Relaxed crystal structures

Ba2PaPuO6 (Fm-3m), relaxed in r2SCAN:
{"group": "Fm-3m", "cell": {"a": 8.937}, "sites": [["Ba", "8c", 0.25, 0.25, 0.25], ["Pa", "4a", 0, 0, 0], ["Pu", "4b", 0.5, 0.5, 0.5], ["O", "24e", 0.2427, 0, 0]]}

Ba2YTaO6 (Fm-3m), relaxed in r2SCAN:
{"group": "Fm-3m", "cell": {"a": 8.458}, "sites": [["Ba", "8c", 0.25, 0.25, 0.25], ["Ta", "4a", 0, 0, 0], ["Y", "4b", 0.5, 0.5, 0.5], ["O", "24e", 0.2357, 0, 0]]}

Ba2CaWO6 (Fm-3m), relaxed in r2SCAN:
{"group": "Fm-3m", "cell": {"a": 8.405}, "sites": [["Ba", "8c", 0.25, 0.25, 0.25], ["W", "4a", 0, 0, 0], ["Ca", "4b", 0.5, 0.5, 0.5], ["O", "24e", 0.2289, 0, 0]]}

Ba2HfZrO6 (Fm-3m), relaxed in r2SCAN:
{"group": "Fm-3m", "cell": {"a": 8.382}, "sites": [["Ba", "8c", 0.25, 0.25, 0.25], ["Hf", "4a", 0, 0, 0], ["Zr", "4b", 0.5, 0.5, 0.5], ["O", "24e", 0.2491, 0, 0]]}

Ba2ThHfO6 (Fm-3m), relaxed in r2SCAN:
{"group": "Fm-3m", "cell": {"a": 8.74}, "sites": [["Ba", "8c", 0.25, 0.25, 0.25], ["Hf", "4a", 0, 0, 0], ["Th", "4b", 0.5, 0.5, 0.5], ["O", "24e", 0.2384, 0, 0]]}
